Relaxed structures: C2/m BiS2(10-1) on R-3m YOF(01-12)

2 cells of BiS2(10-1) on 4 of YOF(01-12), with [010] along [20-2-1]; the film is strained by +3.5% and −5.0% in the plane and +0.9% along its normal. The learned potential PET-MAD placed the film on the substrate, for up to three pairs of terminations. DFT then relaxed up to 6 Å on each side of the interface, with the rest of the substrate held and the rest of the film rigid, and the same atoms of each slab alone.

The interface (32 Bi, 48 F, 48 O, 64 S and 48 Y atoms), relaxed in r2SCAN+rVV10:
240
Lattice="3.786 6.6469 0 -11.3581 6.6469 0 0 0 56" pbc="T T F"
F -1.893 1.251 7.5
F -9.465 7.898 7.5
F -5.679 7.898 7.5
F -1.893 7.898 7.5
O -7.57 4.604 7.641
O -3.784 4.604 7.641
O 0.002 4.604 7.641
O -7.57 11.251 7.641
Y -3.783 2.542 8.388
Y 0.003 2.542 8.388
Y -5.678 5.513 8.404
Y -1.892 5.513 8.404
Y 1.894 5.513 8.404
Y -7.569 9.189 8.388
Y -3.783 9.189 8.388
Y -5.678 12.16 8.404
F 0 0.275 9.118
F -7.572 6.922 9.118
F -3.786 6.922 9.118
F 0 6.922 9.118
O -5.677 3.366 9.228
O -1.89 3.366 9.228
O 1.896 3.366 9.228
O -5.677 10.013 9.228
F -3.783 2.275 10.741
F 0.003 2.275 10.741
O -9.464 5.735 10.658
O -5.678 5.735 10.658
O -1.892 5.735 10.658
O 1.894 5.735 10.658
F -7.569 8.922 10.741
F -3.783 8.922 10.741
Y -5.679 3.607 11.445
Y -1.893 3.607 11.445
Y 1.893 3.607 11.445
Y -5.679 10.254 11.445
Y -7.572 6.622 11.519
Y -3.786 6.622 11.519
Y 0 6.623 11.519
Y -7.572 13.269 11.519
F -1.892 1.315 12.215
F -9.464 7.962 12.215
F -5.678 7.962 12.215
F -1.892 7.962 12.215
O -7.572 4.492 12.291
O -3.786 4.492 12.291
O 0 4.492 12.291
O -7.572 11.139 12.291
O 0 0.181 13.789
F -5.679 3.334 13.848
F -1.893 3.334 13.848
F 1.893 3.334 13.848
O -7.572 6.828 13.789
O -3.786 6.828 13.789
O 0 6.828 13.789
F -5.679 9.981 13.848
Y -7.572 4.681 14.536
Y -3.786 4.681 14.536
Y 0 4.681 14.536
Y -7.572 11.328 14.536
Y -9.465 7.712 14.638
Y -5.679 7.712 14.638
Y -1.893 7.712 14.638
Y 1.893 7.712 14.638
F -3.786 2.412 15.326
F 0 2.412 15.326
F -7.572 9.059 15.326
F -3.786 9.059 15.326
O -9.465 5.565 15.385
O -5.679 5.566 15.385
O -1.893 5.566 15.385
O 1.893 5.566 15.385
O -1.893 1.259 16.885
F -3.786 4.412 16.944
F 0 4.412 16.944
O -9.465 7.906 16.885
O -5.679 7.906 16.885
O -1.893 7.906 16.885
F -7.572 11.059 16.944
F -3.786 11.059 16.944
Y -9.465 5.76 17.632
Y -5.679 5.76 17.632
Y -1.893 5.76 17.632
Y 1.893 5.76 17.632
Y 0 2.143 17.734
Y -7.572 8.79 17.734
Y -3.786 8.79 17.734
Y 0 8.79 17.734
F -5.679 3.49 18.422
F -1.893 3.49 18.422
F 1.893 3.491 18.422
F -5.679 10.137 18.422
O -7.572 6.644 18.482
O -3.786 6.644 18.482
O 0 6.644 18.482
O -7.572 13.291 18.482
O -3.78 2.344 19.971
O 0.03 2.305 19.997
F -1.916 5.502 20.04
O -7.587 9 19.981
O -3.797 8.974 19.982
F -5.742 12.142 20.034
F -5.646 5.49 20.055
F 1.951 5.475 20.06
Y -7.572 6.828 20.735
Y 0.029 6.837 20.719
Y -3.803 6.857 20.708
Y 0.003 0.19 20.758
Y -1.845 3.187 20.841
Y -1.92 9.886 20.809
Y -9.472 9.854 20.859
Y -5.678 9.859 20.851
F -7.635 4.596 21.445
F -3.735 4.497 21.503
F 0.004 4.592 21.466
O -1.868 7.736 21.541
O -9.415 7.685 21.645
O -5.734 7.739 21.586
O 1.88 7.724 21.589
F -7.548 11.182 21.639
O -5.808 3.525 23.044
F -3.873 6.59 22.974
F -0.042 0.034 23.143
O -1.71 3.377 23.118
O 1.798 3.403 23.084
O -5.583 10.01 23.13
F 0.093 6.492 23.207
F -7.419 6.399 23.32
Y -3.732 4.297 23.715
Y -1.848 7.91 23.703
Y -1.903 1.27 23.95
Y -9.435 7.878 23.883
Y -5.718 7.896 23.892
Y -7.579 10.89 23.907
Y 0.052 4.337 24.036
Y -3.852 10.879 24.081
O -3.837 2.251 24.327
F -2.06 5.708 24.445
O -7.601 8.827 24.484
F -9.579 5.61 24.584
F 2.095 5.517 24.75
O -3.683 8.631 24.774
F -5.137 5.617 24.941
O 0.141 2.143 25.024
S -0.42 4.908 26.713
Bi -3.664 7.246 26.703
S 1.284 7.965 26.744
Bi -5.323 3.686 26.895
S -7.595 4.591 26.906
Bi -0.107 2.297 27.228
S -5.896 8.001 27.177
S -6.8 12.813 27.547
S -8.604 9.729 27.579
Bi 1.741 5.701 28.01
S -4.434 5.325 28.688
S -2.53 8.691 28.695
S -2.872 4.122 29.33
S -1.052 7.4 29.333
S -10.127 6.145 29.58
S -8.247 9.469 29.613
Bi -7.272 6.751 29.879
Bi -5.465 10.098 29.877
S -1.631 1.244 30.368
S 0.209 4.569 30.407
S -4.851 7.568 30.937
S -6.751 4.232 30.955
Bi -3.788 2.421 31.355
Bi -1.949 5.759 31.431
Bi 0.313 2.317 32.031
Bi 2.206 5.641 32.031
S -8.109 7.213 32.389
S -6.216 10.536 32.389
S -1.837 3.508 32.986
S 0.056 6.831 32.986
Bi -7.548 4.695 33.379
Bi -5.655 8.018 33.379
S -4.708 5.287 33.532
S -2.814 8.611 33.532
S -0.54 0.613 34.116
S 1.353 3.937 34.116
S -10.305 6.215 34.923
S -8.412 9.538 34.923
S -4.244 4.863 35.515
S -2.351 8.187 35.515
Bi -3.299 2.149 35.665
Bi -1.406 5.472 35.665
S -7.116 6.648 36.056
S -5.223 9.972 36.056
S -0.85 2.951 36.659
S 1.043 6.274 36.659
Bi -9.266 7.832 37.014
Bi -7.373 11.156 37.014
Bi -7.05 4.41 37.746
Bi -5.157 7.733 37.746
S -4.113 2.658 38.104
S -2.22 5.982 38.104
S -9.199 5.601 38.701
S -7.306 8.924 38.701
Bi -1.659 3.464 39.093
Bi 0.234 6.788 39.093
S -0.712 0.733 39.247
S 1.181 4.057 39.247
S -6.01 6.03 39.831
S -4.117 9.353 39.831
S -4.416 4.984 40.638
S -2.523 8.308 40.638
S -0.248 0.309 41.23
S 1.645 3.633 41.23
Bi -8.768 7.565 41.38
Bi -6.875 10.888 41.38
S -3.121 2.094 41.771
S -1.228 5.418 41.771
S -8.212 5.044 42.374
S -6.319 8.367 42.374
Bi -5.27 3.278 42.728
Bi -3.377 6.602 42.728
Bi -1.145 3.178 43.374
Bi 0.748 6.502 43.374
S -9.557 8.06 43.824
S -7.664 11.384 43.824
S -3.281 4.346 44.363
S -1.388 7.67 44.363
Bi -8.969 5.499 44.889
Bi -7.076 8.823 44.889
S -6.12 6.119 44.979
S -4.227 9.442 44.979
S -2.057 1.489 45.501
S -0.164 4.813 45.501
S -0.515 0.355 46.231
S 1.378 3.678 46.231
S -5.518 5.691 46.914
S -3.625 9.015 46.914
Bi -4.553 2.884 46.972
Bi -2.66 6.207 46.972
S -8.451 7.552 47.532
S -6.558 10.875 47.532
Bi 0.786 1.82 48.106
Bi 2.679 5.144 48.106
S -2.813 4.11 48.488
S -0.92 7.434 48.488

The strained slab of C2/m BiS2(10-1) alone (32 Bi and 64 S atoms), relaxed in r2SCAN+rVV10:
96
Lattice="3.786 6.6469 0 -11.3581 6.6469 0 0 0 35.84" pbc="T T F"
S -3.16 10.173 6.495
S -0.064 4.597 7.083
S -2.341 1.462 7.242
Bi -4.493 3.432 7.24
Bi -3.827 7.76 7.215
S -5.942 8.299 8.275
S -10.806 6.531 8.528
Bi -0.355 2.612 8.723
Bi 1.508 5.878 8.713
S -8.9 9.802 8.805
S -2.097 8.692 9.074
S -4.408 5.322 9.174
S -2.958 4.171 10.128
S -0.963 7.327 10.097
S -10.2 6.204 10.493
Bi -7.244 6.74 10.749
S -8.225 9.46 10.731
Bi -5.476 10.056 10.698
S 0.19 4.557 11.247
S -1.656 1.23 11.252
S -4.833 7.552 11.734
S -6.697 4.193 11.774
Bi -3.829 2.393 12.184
Bi -1.966 5.713 12.286
Bi 0.334 2.286 12.865
Bi 2.227 5.609 12.865
S -8.088 7.181 13.223
S -6.195 10.505 13.223
S -1.816 3.477 13.82
S 0.077 6.8 13.82
Bi -7.527 4.664 14.213
Bi -5.634 7.987 14.213
S -4.686 5.256 14.366
S -2.793 8.58 14.366
S -0.519 0.582 14.95
S 1.374 3.906 14.95
S -10.284 6.184 15.757
S -8.39 9.507 15.757
S -4.222 4.832 16.349
S -2.329 8.156 16.349
Bi -3.278 2.117 16.499
Bi -1.385 5.441 16.499
S -7.095 6.617 16.89
S -5.202 9.941 16.89
S -0.828 2.92 17.493
S 1.065 6.243 17.493
Bi -9.245 7.801 17.848
Bi -7.352 11.125 17.848
Bi -7.028 4.379 18.58
Bi -5.135 7.702 18.58
S -4.092 2.627 18.938
S -2.199 5.951 18.938
S -9.178 5.569 19.535
S -7.285 8.893 19.535
Bi -1.638 3.433 19.928
Bi 0.255 6.756 19.928
S -0.691 0.702 20.081
S 1.203 4.026 20.081
S -5.989 5.999 20.665
S -4.095 9.322 20.665
S -4.395 4.953 21.472
S -2.502 8.277 21.472
S -0.226 0.278 22.064
S 1.667 3.602 22.064
Bi -8.747 7.534 22.214
Bi -6.854 10.857 22.214
S -3.099 2.063 22.605
S -1.206 5.387 22.605
S -8.191 5.013 23.208
S -6.298 8.336 23.208
Bi -5.249 3.247 23.563
Bi -3.356 6.571 23.563
Bi -1.123 3.147 24.208
Bi 0.77 6.471 24.208
S -9.536 8.029 24.658
S -7.643 11.352 24.658
S -3.26 4.315 25.197
S -1.367 7.639 25.197
Bi -8.948 5.468 25.724
Bi -7.055 8.792 25.724
S -6.099 6.087 25.813
S -4.206 9.411 25.813
S -2.036 1.458 26.335
S -0.143 4.782 26.335
S -0.494 0.324 27.066
S 1.399 3.647 27.066
S -5.497 5.66 27.748
S -3.604 8.983 27.748
Bi -4.532 2.853 27.806
Bi -2.639 6.176 27.806
S -8.43 7.521 28.366
S -6.537 10.844 28.366
Bi 0.807 1.789 28.941
Bi 2.7 5.112 28.941
S -2.792 4.079 29.322
S -0.899 7.402 29.322
